Relaxed structures from a DFT study of P at the (21-31) twin boundary in hcp Ru

They can include metastable forms and reference structures, such as a clean host or a free molecule. Learned potentials proposed many of the starting structures, and made any amorphous part.

A periodic cell (PRu167), relaxed in r2SCAN with the first 24 atoms held:
168
Lattice="8.6692 6.1701 0 -6.474 6.1701 0 0 0 24.8674" pbc="T T T"
Ru -2.416 6.273 0.571
Ru 2.632 6.273 0.571
Ru 7.68 6.273 0.571
Ru -1.919 2.56 0.914
Ru 3.129 2.56 0.914
Ru 1.702 8.73 0.914
Ru -0.534 4.715 1.592
Ru 4.514 4.715 1.592
Ru 3.087 10.885 1.592
Ru 0.551 2.303 1.689
Ru -0.875 8.473 1.689
Ru 4.173 8.473 1.689
Ru -2.361 2.955 23.524
Ru 2.687 2.955 23.524
Ru -3.431 5.287 23.465
Ru 1.617 5.287 23.465
Ru 6.665 5.287 23.465
Ru 1.261 9.125 23.524
Ru 0.234 3.251 24.295
Ru -1.192 9.421 24.295
Ru 3.856 9.421 24.295
Ru -5.105 6.892 24.648
Ru -0.057 6.892 24.648
Ru 4.99 6.892 24.648
Ru -3.014 4.406 2.405
Ru 2.034 4.406 2.406
Ru 0.608 10.575 2.406
Ru -4.113 6.788 2.515
Ru 0.935 6.788 2.515
Ru 5.983 6.788 2.514
Ru -0.155 0.353 3.264
Ru -1.582 6.524 3.264
Ru 3.465 6.523 3.264
Ru -1.241 2.747 3.48
Ru 3.809 2.747 3.481
Ru 2.381 8.917 3.482
Ru 1.281 2.451 4.163
Ru -0.145 8.622 4.167
Ru 4.902 8.622 4.165
Ru -4.857 4.856 4.261
Ru 0.191 4.857 4.263
Ru 5.238 4.857 4.262
Ru -2.334 4.564 4.995
Ru 2.716 4.565 4.999
Ru 1.289 10.734 5.001
Ru -3.397 6.96 5.138
Ru 1.65 6.96 5.143
Ru 6.697 6.961 5.141
Ru 0.551 0.496 5.862
Ru -0.874 6.667 5.867
Ru 4.173 6.669 5.863
Ru -0.525 2.918 6.024
Ru -1.951 9.088 6.027
Ru 3.096 9.087 6.029
Ru 2.006 2.603 6.737
Ru 0.581 8.774 6.742
Ru 5.627 8.773 6.739
Ru -4.125 5.02 6.887
Ru 0.926 5.021 6.887
Ru 5.972 5.022 6.885
Ru -1.597 4.734 7.639
Ru 3.451 4.737 7.642
Ru 2.02 10.9 7.644
Ru -2.653 7.13 7.763
Ru 2.393 7.128 7.77
Ru 7.443 7.125 7.763
Ru -5.182 6.832 8.483
Ru -0.128 6.827 8.495
Ru 4.909 6.831 8.483
Ru 0.204 3.074 8.6
Ru 3.819 9.248 8.607
Ru -1.218 9.25 8.604
Ru -2.299 2.775 9.283
Ru 2.751 2.788 9.281
Ru 1.324 8.934 9.31
Ru -3.434 5.159 9.537
Ru 6.665 5.154 9.537
Ru 1.613 5.167 9.55
Ru -0.908 4.873 10.217
Ru 4.132 4.882 10.276
Ru -1.954 7.271 10.324
Ru 2.702 11.043 10.274
Ru -0.521 1.095 10.36
Ru 3.082 7.267 10.375
Ru -4.445 7.027 11.038
Ru 5.643 7.049 11.024
Ru 0.955 3.18 11.101
Ru 0.541 6.981 11.128
Ru -0.489 9.357 11.1
Ru 4.571 9.374 11.105
Ru -1.645 2.912 11.855
Ru 3.4 2.892 11.866
Ru 1.958 9.069 11.882
Ru 2.314 5.42 12.175
Ru 7.308 5.444 12.202
Ru -2.673 5.454 12.208
Ru -5.498 6.104 12.989
Ru 4.622 6.105 13.003
P -0.558 6.081 13.127
Ru 0.45 3.713 13.339
Ru -0.955 9.835 13.341
Ru 4.105 9.829 13.335
Ru -0.895 1.482 14.017
Ru -2.321 7.649 14.033
Ru 2.742 7.66 14.035
Ru -2.013 3.869 14.136
Ru 3.056 3.885 14.116
Ru 1.639 10.065 14.119
Ru 1.573 1.799 14.807
Ru 0.173 7.965 14.815
Ru 5.212 7.967 14.829
Ru -3.805 5.586 14.949
Ru 1.269 5.576 14.937
Ru 6.304 5.58 14.953
Ru -1.287 5.825 15.722
Ru 3.77 5.834 15.7
Ru 2.347 12.004 15.7
Ru -0.186 3.431 15.905
Ru -1.616 9.611 15.898
Ru 3.436 9.608 15.908
Ru -2.71 3.736 16.606
Ru 2.337 3.743 16.589
Ru 0.908 9.884 16.579
Ru -3.059 7.508 16.686
Ru 2.013 7.498 16.696
Ru 7.053 7.498 16.695
Ru 0.903 1.621 17.422
Ru -0.517 7.784 17.418
Ru 4.527 7.783 17.427
Ru -4.506 5.395 17.571
Ru 0.548 5.389 17.574
Ru 5.596 5.387 17.571
Ru -1.975 5.682 18.28
Ru 3.073 5.678 18.291
Ru 1.644 11.847 18.289
Ru -0.896 3.259 18.458
Ru 4.151 3.257 18.454
Ru 2.722 9.428 18.453
Ru -3.43 3.57 19.17
Ru 1.621 3.569 19.167
Ru 0.193 9.738 19.168
Ru -3.773 7.32 19.312
Ru 1.275 7.32 19.316
Ru 6.324 7.317 19.316
Ru 0.177 1.432 20.066
Ru -1.249 7.603 20.062
Ru 3.799 7.602 20.066
Ru -5.243 5.208 20.194
Ru -0.195 5.209 20.191
Ru 4.854 5.208 20.195
Ru -2.71 5.501 20.912
Ru 2.339 5.501 20.912
Ru 7.386 5.5 20.911
Ru -1.622 3.086 21.033
Ru 3.428 3.084 21.031
Ru 2 9.255 21.031
Ru 0.879 3.378 21.715
Ru -0.547 9.548 21.716
Ru 4.5 9.549 21.717
Ru -4.46 7.167 21.968
Ru 0.587 7.167 21.968
Ru 5.634 7.167 21.968
Ru -0.502 1.282 22.694
Ru -1.928 7.45 22.695
Ru 3.119 7.451 22.696
Ru -0.889 5.064 22.795
Ru 4.159 5.065 22.796
Ru 2.732 11.235 22.795

A slab (PRu168, net moment 7.3 μB), relaxed in r2SCAN with the first 24 atoms held:
169
Lattice="8.6692 6.1701 0 -6.474 6.1701 0 0 0 36.56" pbc="T T F"
Ru -3.426 5.297 16.71
Ru 1.621 5.297 16.71
Ru 6.669 5.297 16.71
Ru -2.357 2.965 16.772
Ru 2.691 2.965 16.772
Ru 1.265 9.135 16.772
Ru 0.242 3.263 17.549
Ru -1.184 9.433 17.549
Ru 3.864 9.433 17.549
Ru -5.107 6.9 17.895
Ru -0.059 6.9 17.895
Ru 4.989 6.9 17.895
Ru -2.416 6.271 18.692
Ru 2.632 6.271 18.692
Ru 7.679 6.271 18.692
Ru -1.924 2.556 19.03
Ru 3.123 2.556 19.03
Ru 1.697 8.726 19.03
Ru -0.541 4.71 19.712
Ru 4.506 4.71 19.712
Ru 3.08 10.88 19.712
Ru 0.541 2.297 19.809
Ru -0.885 8.467 19.809
Ru 4.162 8.467 19.809
P 1.972 5.695 6.051
Ru 4.442 6 6.434
Ru -5.607 5.994 6.488
Ru -0.466 6.02 6.465
Ru 0.547 3.563 6.58
Ru -0.865 9.736 6.62
Ru 4.207 9.763 6.617
Ru -1.925 3.943 7.244
Ru 3.095 3.886 7.25
Ru 1.701 10.119 7.257
Ru -0.898 1.533 7.416
Ru -2.298 7.672 7.425
Ru 2.695 7.704 7.368
Ru 1.642 1.765 8.095
Ru 0.2 7.948 8.132
Ru 5.248 7.907 8.084
Ru -3.787 5.571 8.197
Ru 6.326 5.56 8.19
Ru 1.26 5.566 8.289
Ru -1.257 5.818 8.939
Ru 3.807 5.818 8.929
Ru 2.356 11.989 8.942
Ru -0.163 3.422 9.073
Ru -1.586 9.575 9.099
Ru 3.466 9.591 9.089
Ru -2.69 3.73 9.804
Ru 2.351 3.723 9.824
Ru 0.928 9.897 9.817
Ru -3.034 7.484 9.973
Ru 2.013 7.489 9.974
Ru 7.05 7.484 9.967
Ru 0.909 1.619 10.69
Ru -0.512 7.786 10.707
Ru 4.529 7.787 10.693
Ru -4.49 5.384 10.822
Ru 5.602 5.387 10.818
Ru 0.548 5.382 10.867
Ru -1.972 5.668 11.561
Ru 3.081 5.671 11.556
Ru 1.653 11.847 11.557
Ru -0.89 3.261 11.704
Ru 4.16 3.26 11.707
Ru 2.735 9.434 11.706
Ru -3.417 3.568 12.399
Ru 1.629 3.563 12.409
Ru 0.206 9.743 12.403
Ru -3.766 7.316 12.569
Ru 1.286 7.319 12.573
Ru 6.328 7.317 12.569
Ru 0.183 1.429 13.313
Ru -1.244 7.601 13.317
Ru 3.806 7.601 13.315
Ru -5.232 5.207 13.443
Ru -0.185 5.206 13.448
Ru 4.862 5.207 13.441
Ru -2.7 5.504 14.166
Ru 2.348 5.504 14.167
Ru 7.394 5.506 14.166
Ru -1.618 3.084 14.28
Ru 3.431 3.086 14.283
Ru 2.005 9.256 14.283
Ru 0.881 3.381 14.974
Ru -0.544 9.554 14.971
Ru 4.504 9.553 14.97
Ru -4.457 7.172 15.222
Ru 0.591 7.173 15.225
Ru 5.639 7.173 15.222
Ru -0.496 1.285 15.955
Ru 4.164 5.07 16.048
Ru -1.923 7.455 15.956
Ru 3.126 7.455 15.954
Ru 2.737 11.241 16.049
Ru -0.885 5.07 16.053
Ru -3.024 4.407 20.518
Ru 2.024 4.407 20.518
Ru 0.597 10.577 20.519
Ru -4.125 6.786 20.627
Ru 0.923 6.786 20.627
Ru 5.97 6.786 20.627
Ru -0.169 0.355 21.377
Ru -1.595 6.525 21.377
Ru 3.452 6.525 21.377
Ru -1.253 2.749 21.593
Ru 3.795 2.749 21.593
Ru 2.368 8.919 21.593
Ru 1.266 2.454 22.278
Ru -0.16 8.624 22.278
Ru 4.888 8.624 22.278
Ru -4.869 4.862 22.37
Ru 0.178 4.862 22.37
Ru 5.226 4.862 22.37
Ru -2.346 4.566 23.112
Ru 2.702 4.566 23.111
Ru 1.276 10.736 23.112
Ru -3.411 6.968 23.261
Ru 1.637 6.968 23.261
Ru 6.685 6.968 23.261
Ru 0.539 0.504 23.982
Ru -0.888 6.674 23.982
Ru 4.16 6.674 23.982
Ru -0.538 2.925 24.152
Ru -1.965 9.095 24.152
Ru 3.083 9.095 24.152
Ru 1.989 2.623 24.86
Ru 0.563 8.793 24.86
Ru 5.611 8.793 24.86
Ru -4.138 5.031 24.992
Ru 0.91 5.031 24.992
Ru 5.958 5.031 24.992
Ru -1.613 4.742 25.731
Ru 3.434 4.742 25.731
Ru 2.008 10.912 25.731
Ru -2.683 7.146 25.862
Ru 2.365 7.146 25.862
Ru 7.413 7.146 25.862
Ru -5.206 6.845 26.582
Ru -0.158 6.845 26.582
Ru 4.889 6.845 26.582
Ru 0.179 3.086 26.747
Ru -1.247 9.256 26.747
Ru 3.801 9.256 26.747
Ru -2.333 2.772 27.479
Ru 2.715 2.772 27.479
Ru 1.288 8.942 27.479
Ru -3.43 5.178 27.615
Ru 1.618 5.178 27.615
Ru 6.666 5.179 27.616
Ru -0.52 1.114 28.45
Ru -0.904 4.925 28.359
Ru 4.144 4.925 28.359
Ru -1.947 7.284 28.449
Ru 3.101 7.284 28.45
Ru 2.718 11.095 28.359
Ru -4.483 7.058 29.141
Ru 0.564 7.058 29.141
Ru 5.612 7.058 29.141
Ru 0.95 3.299 29.302
Ru -0.476 9.469 29.302
Ru 4.572 9.469 29.302
Ru -1.595 2.935 29.937
Ru 3.453 2.935 29.937
Ru 2.026 9.105 29.937
Ru -2.725 5.341 30.063
Ru 2.322 5.341 30.063
Ru 7.37 5.342 30.063

A slab (PRu168, net moment 6.2 μB), relaxed in r2SCAN with the first 24 atoms held:
169
Lattice="8.6692 6.1701 0 -6.474 6.1701 0 0 0 36.56" pbc="T T F"
Ru -3.426 5.297 16.71
Ru 1.621 5.297 16.71
Ru 6.669 5.297 16.71
Ru -2.357 2.965 16.772
Ru 2.691 2.965 16.772
Ru 1.265 9.135 16.772
Ru 0.242 3.263 17.549
Ru -1.184 9.433 17.549
Ru 3.864 9.433 17.549
Ru -5.107 6.9 17.895
Ru -0.059 6.9 17.895
Ru 4.989 6.9 17.895
Ru -2.416 6.271 18.692
Ru 2.632 6.271 18.692
Ru 7.679 6.271 18.692
Ru -1.924 2.556 19.03
Ru 3.123 2.556 19.03
Ru 1.697 8.726 19.03
Ru -0.541 4.71 19.712
Ru 4.506 4.71 19.712
Ru 3.08 10.88 19.712
Ru 0.541 2.297 19.809
Ru -0.885 8.467 19.809
Ru 4.162 8.467 19.809
P 2.19 1.989 5.931
Ru -5.461 6.028 6.468
Ru -0.546 5.976 6.488
Ru 4.501 6.008 6.493
Ru 0.556 3.601 6.609
Ru -0.791 9.761 6.608
Ru 4.134 9.789 6.613
Ru 3.139 3.974 7.188
Ru 1.674 10.096 7.24
Ru -1.918 3.915 7.274
Ru -0.924 1.512 7.424
Ru -2.342 7.704 7.368
Ru 2.731 7.701 7.418
Ru 0.213 7.911 8.111
Ru 5.262 7.939 8.101
Ru 1.613 1.738 8.181
Ru -3.765 5.538 8.242
Ru 1.279 5.557 8.188
Ru 6.313 5.57 8.205
Ru -1.266 5.824 8.927
Ru 3.79 5.833 8.945
Ru 2.365 11.992 8.916
Ru -0.168 3.397 9.093
Ru -1.596 9.584 9.06
Ru 3.45 9.585 9.08
Ru -2.705 3.721 9.819
Ru 2.349 3.729 9.815
Ru 0.917 9.896 9.811
Ru -3.035 7.486 9.977
Ru 2.01 7.488 9.98
Ru 7.067 7.479 9.972
Ru 0.903 1.617 10.74
Ru -0.513 7.785 10.697
Ru 4.535 7.785 10.7
Ru -4.493 5.384 10.828
Ru 0.557 5.384 10.817
Ru 5.6 5.383 10.829
Ru -1.963 5.672 11.557
Ru 3.079 5.674 11.558
Ru 1.653 11.836 11.558
Ru -0.894 3.265 11.714
Ru 4.159 3.262 11.697
Ru 2.73 9.43 11.705
Ru -3.421 3.568 12.404
Ru 1.633 3.569 12.396
Ru 0.199 9.735 12.4
Ru -3.762 7.318 12.576
Ru 1.283 7.316 12.57
Ru 6.33 7.316 12.574
Ru 0.182 1.43 13.318
Ru -1.242 7.6 13.312
Ru 3.805 7.599 13.315
Ru -5.233 5.206 13.447
Ru -0.183 5.206 13.441
Ru 4.863 5.206 13.443
Ru -2.7 5.505 14.166
Ru 2.349 5.506 14.169
Ru 7.395 5.504 14.166
Ru -1.617 3.085 14.282
Ru 3.43 3.085 14.279
Ru 2.003 9.254 14.28
Ru 0.881 3.382 14.974
Ru -0.545 9.553 14.972
Ru 4.501 9.552 14.973
Ru -4.456 7.173 15.224
Ru 0.591 7.174 15.225
Ru 5.64 7.173 15.223
Ru -0.497 1.284 15.961
Ru -0.884 5.07 16.047
Ru -1.923 7.455 15.955
Ru 3.125 7.455 15.956
Ru 2.737 11.239 16.049
Ru 4.163 5.07 16.05
Ru -3.024 4.407 20.518
Ru 2.023 4.407 20.518
Ru 0.597 10.577 20.518
Ru -4.125 6.786 20.627
Ru 0.923 6.786 20.627
Ru 5.971 6.786 20.627
Ru -0.169 0.355 21.377
Ru -1.596 6.526 21.377
Ru 3.452 6.526 21.377
Ru -1.253 2.749 21.592
Ru 3.795 2.749 21.592
Ru 2.368 8.919 21.593
Ru 1.266 2.454 22.278
Ru -0.16 8.624 22.278
Ru 4.887 8.624 22.278
Ru -4.869 4.862 22.37
Ru 0.179 4.862 22.37
Ru 5.226 4.862 22.37
Ru -2.346 4.566 23.111
Ru 2.702 4.566 23.111
Ru 1.276 10.736 23.111
Ru -3.411 6.968 23.261
Ru 1.637 6.968 23.261
Ru 6.685 6.968 23.261
Ru 0.539 0.504 23.982
Ru -0.888 6.674 23.982
Ru 4.16 6.674 23.982
Ru -0.538 2.925 24.153
Ru -1.965 9.095 24.152
Ru 3.083 9.095 24.152
Ru 1.99 2.623 24.859
Ru 0.563 8.793 24.859
Ru 5.611 8.793 24.859
Ru -4.138 5.031 24.991
Ru 0.91 5.031 24.991
Ru 5.958 5.031 24.991
Ru -1.613 4.742 25.731
Ru 3.434 4.742 25.731
Ru 2.008 10.912 25.731
Ru -2.683 7.146 25.862
Ru 2.365 7.146 25.862
Ru 7.413 7.146 25.862
Ru -5.206 6.845 26.582
Ru -0.158 6.845 26.582
Ru 4.89 6.845 26.582
Ru 0.179 3.086 26.747
Ru -1.247 9.256 26.747
Ru 3.801 9.256 26.747
Ru -2.333 2.772 27.479
Ru 2.715 2.772 27.479
Ru 1.288 8.942 27.479
Ru -3.43 5.179 27.615
Ru 1.618 5.178 27.615
Ru 6.666 5.178 27.615
Ru -0.52 1.114 28.449
Ru -0.904 4.925 28.359
Ru 4.144 4.925 28.359
Ru -1.947 7.284 28.449
Ru 3.101 7.284 28.449
Ru 2.718 11.095 28.359
Ru -4.483 7.058 29.141
Ru 0.565 7.058 29.141
Ru 5.612 7.058 29.141
Ru 0.95 3.299 29.302
Ru -0.476 9.469 29.302
Ru 4.572 9.469 29.302
Ru -1.595 2.935 29.937
Ru 3.453 2.935 29.937
Ru 2.026 9.105 29.937
Ru -2.725 5.341 30.063
Ru 2.322 5.341 30.063
Ru 7.37 5.341 30.063

A slab (PRu168, net moment 5.2 μB), relaxed in r2SCAN with the first 24 atoms held:
169
Lattice="8.6692 6.1701 0 -6.474 6.1701 0 0 0 36.56" pbc="T T F"
Ru -3.426 5.297 16.71
Ru 1.621 5.297 16.71
Ru 6.669 5.297 16.71
Ru -2.357 2.965 16.772
Ru 2.691 2.965 16.772
Ru 1.265 9.135 16.772
Ru 0.242 3.263 17.549
Ru -1.184 9.433 17.549
Ru 3.864 9.433 17.549
Ru -5.107 6.9 17.895
Ru -0.059 6.9 17.895
Ru 4.989 6.9 17.895
Ru -2.416 6.271 18.692
Ru 2.632 6.271 18.692
Ru 7.679 6.271 18.692
Ru -1.924 2.556 19.03
Ru 3.123 2.556 19.03
Ru 1.697 8.726 19.03
Ru -0.541 4.71 19.712
Ru 4.506 4.71 19.712
Ru 3.08 10.88 19.712
Ru 0.541 2.297 19.809
Ru -0.885 8.467 19.809
Ru 4.162 8.467 19.809
Ru -5.607 5.982 6.497
Ru -0.56 5.982 6.497
Ru 4.488 5.982 6.497
Ru 0.575 3.576 6.624
Ru -0.851 9.746 6.624
Ru 4.197 9.746 6.624
Ru -1.929 3.941 7.256
Ru 3.118 3.941 7.256
Ru 1.692 10.111 7.256
Ru -0.891 1.531 7.42
Ru -2.317 7.701 7.42
Ru 2.73 7.701 7.42
Ru 1.646 1.753 8.11
Ru 0.22 7.923 8.11
Ru 5.267 7.923 8.11
Ru -3.785 5.565 8.198
Ru 1.263 5.565 8.198
Ru 6.31 5.565 8.198
Ru -1.263 5.819 8.944
Ru 3.785 5.819 8.944
Ru 2.359 11.989 8.944
Ru -0.165 3.411 9.081
Ru -1.591 9.581 9.081
Ru 3.457 9.581 9.081
Ru -2.7 3.725 9.815
Ru 2.347 3.725 9.815
Ru 0.921 9.895 9.815
Ru -3.04 7.487 9.978
Ru 2.007 7.486 9.979
Ru 7.055 7.486 9.979
Ru 0.909 1.616 10.702
Ru -0.517 7.786 10.702
Ru 4.53 7.786 10.702
Ru -4.491 5.386 10.828
Ru 0.556 5.386 10.828
Ru 5.604 5.386 10.828
Ru -1.967 5.671 11.559
Ru 3.081 5.671 11.559
Ru 1.655 11.841 11.559
Ru -0.89 3.261 11.707
Ru 4.158 3.261 11.707
Ru 2.732 9.431 11.707
Ru -3.419 3.568 12.402
Ru 1.629 3.568 12.402
Ru 0.202 9.739 12.402
Ru -3.765 7.316 12.572
Ru 1.283 7.316 12.572
Ru 6.331 7.316 12.572
Ru 0.184 1.429 13.315
Ru -1.242 7.599 13.315
Ru 3.806 7.599 13.315
Ru -5.232 5.205 13.444
Ru -0.185 5.205 13.444
Ru 4.863 5.205 13.444
Ru -2.7 5.505 14.168
Ru 2.348 5.504 14.168
Ru 7.395 5.505 14.168
Ru -1.617 3.084 14.281
Ru 3.43 3.084 14.281
Ru 2.004 9.254 14.281
Ru 0.881 3.383 14.972
Ru -0.545 9.553 14.972
Ru 4.503 9.552 14.972
Ru -4.456 7.173 15.223
Ru 0.592 7.173 15.223
Ru 5.639 7.173 15.223
Ru -0.496 1.285 15.956
Ru -0.885 5.07 16.049
Ru 4.163 5.07 16.049
Ru -1.922 7.455 15.956
Ru 3.125 7.455 15.956
Ru 2.737 11.24 16.049
Ru -3.025 4.407 20.518
Ru 2.024 4.407 20.519
Ru 0.597 10.577 20.518
Ru -4.124 6.786 20.629
Ru 0.923 6.786 20.627
Ru 5.97 6.785 20.627
Ru -0.169 0.355 21.379
Ru -1.595 6.526 21.38
Ru 3.452 6.525 21.377
Ru -1.253 2.75 21.591
Ru 3.794 2.749 21.594
Ru 2.368 8.92 21.592
Ru 1.267 2.454 22.28
Ru -0.161 8.624 22.278
Ru 4.888 8.623 22.278
Ru -4.868 4.862 22.372
Ru 0.178 4.863 22.371
Ru 5.226 4.861 22.371
Ru -2.345 4.567 23.107
Ru 2.702 4.567 23.112
Ru 1.275 10.736 23.112
Ru -3.41 6.968 23.265
Ru 1.634 6.969 23.261
Ru 6.685 6.967 23.26
Ru 0.542 0.505 23.981
Ru -0.89 6.675 23.986
Ru 4.159 6.673 23.979
Ru -0.535 2.926 24.149
Ru -1.963 9.096 24.156
Ru 3.081 9.095 24.15
Ru 1.994 2.623 24.863
Ru 0.56 8.795 24.862
Ru 5.612 8.794 24.857
Ru -4.134 5.029 24.988
Ru 0.91 5.034 24.993
Ru 5.957 5.03 24.991
Ru -1.616 4.738 25.731
Ru 3.434 4.737 25.734
Ru 2.01 10.912 25.727
Ru -2.689 7.15 25.886
Ru 2.361 7.146 25.858
Ru 7.421 7.147 25.855
Ru -5.187 6.836 26.589
Ru -0.165 6.844 26.595
Ru 4.898 6.849 26.569
Ru 0.177 3.088 26.74
Ru 3.805 9.263 26.74
Ru -1.257 9.255 26.762
Ru -2.33 2.765 27.479
Ru 2.705 2.768 27.492
Ru 1.29 8.942 27.472
Ru -3.436 5.18 27.631
Ru 1.629 5.186 27.613
Ru 6.671 5.174 27.614
Ru -0.895 4.92 28.303
Ru 4.157 4.944 28.343
Ru -0.523 1.111 28.429
Ru 3.107 7.291 28.434
Ru 2.723 11.088 28.356
Ru -1.956 7.283 28.514
Ru 5.612 7.043 29.134
Ru 0.567 7.064 29.134
Ru -4.537 7.07 29.211
Ru 0.912 3.324 29.293
Ru 4.549 9.429 29.292
Ru -0.46 9.487 29.297
Ru 2.023 9.087 29.944
Ru -1.593 2.886 29.962
Ru 3.349 3.066 29.97
Ru -2.621 5.193 30.062
Ru 2.347 5.42 30.072
Ru 7.392 5.364 30.066
P -2.844 7.24 30.958

A slab (PRu167, net moment 6.9 μB), relaxed in r2SCAN with the first 24 atoms held:
168
Lattice="8.6692 6.1701 0 -6.474 6.1701 0 0 0 36.56" pbc="T T F"
Ru -3.426 5.297 16.71
Ru 1.621 5.297 16.71
Ru 6.669 5.297 16.71
Ru -2.357 2.965 16.772
Ru 2.691 2.965 16.772
Ru 1.265 9.135 16.772
Ru 0.242 3.263 17.549
Ru -1.184 9.433 17.549
Ru 3.864 9.433 17.549
Ru -5.107 6.9 17.895
Ru -0.059 6.9 17.895
Ru 4.989 6.9 17.895
Ru -2.416 6.271 18.692
Ru 2.632 6.271 18.692
Ru 7.679 6.271 18.692
Ru -1.924 2.556 19.03
Ru 3.123 2.556 19.03
Ru 1.697 8.726 19.03
Ru -0.541 4.71 19.712
Ru 4.506 4.71 19.712
Ru 3.08 10.88 19.712
Ru 0.541 2.297 19.809
Ru -0.885 8.467 19.809
Ru 4.162 8.467 19.809
Ru -5.607 5.982 6.497
Ru -0.56 5.982 6.497
Ru 4.488 5.982 6.497
Ru 0.575 3.576 6.624
Ru -0.851 9.746 6.624
Ru 4.197 9.746 6.624
Ru -1.929 3.941 7.256
Ru 3.119 3.941 7.256
Ru 1.692 10.111 7.256
Ru -0.891 1.531 7.421
Ru -2.317 7.701 7.42
Ru 2.73 7.701 7.42
Ru 1.646 1.753 8.11
Ru 0.22 7.923 8.11
Ru 5.267 7.923 8.11
Ru -3.785 5.565 8.199
Ru 1.263 5.565 8.198
Ru 6.31 5.565 8.199
Ru -1.263 5.819 8.944
Ru 3.785 5.819 8.944
Ru 2.359 11.989 8.944
Ru -0.165 3.411 9.081
Ru -1.591 9.581 9.081
Ru 3.457 9.581 9.081
Ru -2.7 3.725 9.815
Ru 2.347 3.725 9.815
Ru 0.921 9.895 9.815
Ru -3.04 7.487 9.979
Ru 2.008 7.487 9.979
Ru 7.055 7.487 9.979
Ru 0.909 1.616 10.702
Ru -0.517 7.786 10.702
Ru 4.53 7.786 10.702
Ru -4.491 5.386 10.828
Ru 0.556 5.386 10.828
Ru 5.604 5.386 10.828
Ru -1.967 5.671 11.559
Ru 3.081 5.671 11.559
Ru 1.655 11.841 11.559
Ru -0.89 3.261 11.707
Ru 4.158 3.261 11.707
Ru 2.732 9.431 11.707
Ru -3.419 3.569 12.402
Ru 1.629 3.568 12.402
Ru 0.202 9.739 12.402
Ru -3.765 7.316 12.572
Ru 1.283 7.316 12.572
Ru 6.331 7.316 12.572
Ru 0.184 1.43 13.315
Ru -1.242 7.599 13.315
Ru 3.806 7.599 13.315
Ru -5.232 5.206 13.444
Ru -0.185 5.205 13.444
Ru 4.863 5.206 13.444
Ru -2.7 5.505 14.168
Ru 2.348 5.505 14.168
Ru 7.395 5.505 14.168
Ru -1.617 3.084 14.281
Ru 3.431 3.084 14.281
Ru 2.005 9.254 14.281
Ru 0.881 3.383 14.972
Ru -0.545 9.553 14.972
Ru 4.503 9.553 14.972
Ru -4.456 7.173 15.223
Ru 0.592 7.173 15.223
Ru 5.639 7.173 15.223
Ru -0.496 1.285 15.956
Ru -0.884 5.07 16.049
Ru 4.163 5.07 16.049
Ru -1.922 7.455 15.956
Ru 3.125 7.455 15.957
Ru 2.737 11.24 16.049
Ru -3.023 4.407 20.518
Ru 2.024 4.406 20.52
Ru 0.596 10.577 20.518
Ru -4.126 6.785 20.627
Ru 0.922 6.786 20.63
Ru 5.971 6.786 20.626
Ru -0.17 0.355 21.377
Ru -1.596 6.526 21.378
Ru 3.453 6.526 21.378
Ru -1.254 2.749 21.592
Ru 3.794 2.748 21.595
Ru 2.369 8.919 21.593
Ru 1.266 2.454 22.279
Ru -0.158 8.624 22.279
Ru 4.888 8.623 22.277
Ru -4.869 4.86 22.372
Ru 0.179 4.863 22.376
Ru 5.227 4.862 22.371
Ru -2.346 4.567 23.112
Ru 2.703 4.567 23.107
Ru 1.278 10.734 23.111
Ru -3.411 6.969 23.262
Ru 1.638 6.969 23.264
Ru 6.684 6.966 23.26
Ru 0.539 0.503 23.98
Ru -0.888 6.678 23.981
Ru 4.16 6.673 23.985
Ru -0.543 2.924 24.148
Ru 3.085 9.097 24.149
Ru -1.96 9.098 24.152
Ru 1.988 2.625 24.858
Ru 0.568 8.786 24.867
Ru 5.61 8.793 24.861
Ru -4.138 5.03 24.992
Ru 0.908 5.033 24.976
Ru 5.962 5.026 24.992
Ru -1.615 4.743 25.727
Ru 3.436 4.739 25.733
Ru 2.014 10.904 25.734
Ru -2.681 7.147 25.868
Ru 2.373 7.138 25.884
Ru 7.412 7.14 25.858
Ru -5.204 6.846 26.578
Ru -0.163 6.846 26.604
Ru 4.896 6.844 26.582
Ru 0.183 3.093 26.752
Ru 3.797 9.241 26.762
Ru -1.249 9.256 26.751
Ru -2.329 2.777 27.472
Ru 2.719 2.765 27.465
Ru 1.281 8.934 27.49
Ru -3.431 5.184 27.614
Ru 1.598 5.16 27.562
Ru 6.677 5.172 27.609
Ru -0.93 4.932 28.339
Ru -0.513 1.112 28.443
Ru 4.155 4.932 28.364
Ru 2.717 11.093 28.358
Ru -1.95 7.298 28.468
Ru 3.125 7.312 28.472
Ru -4.481 7.054 29.141
Ru 5.632 7.075 29.128
Ru 0.595 7.024 29.171
Ru 0.904 3.258 29.293
Ru -0.483 9.48 29.301
Ru 4.581 9.469 29.301
P 2.204 5.229 29.829
Ru -1.604 2.924 29.939
Ru 3.445 2.938 29.929
Ru 2.002 9.152 29.944
Ru -2.727 5.345 30.07
Ru 7.364 5.368 30.063
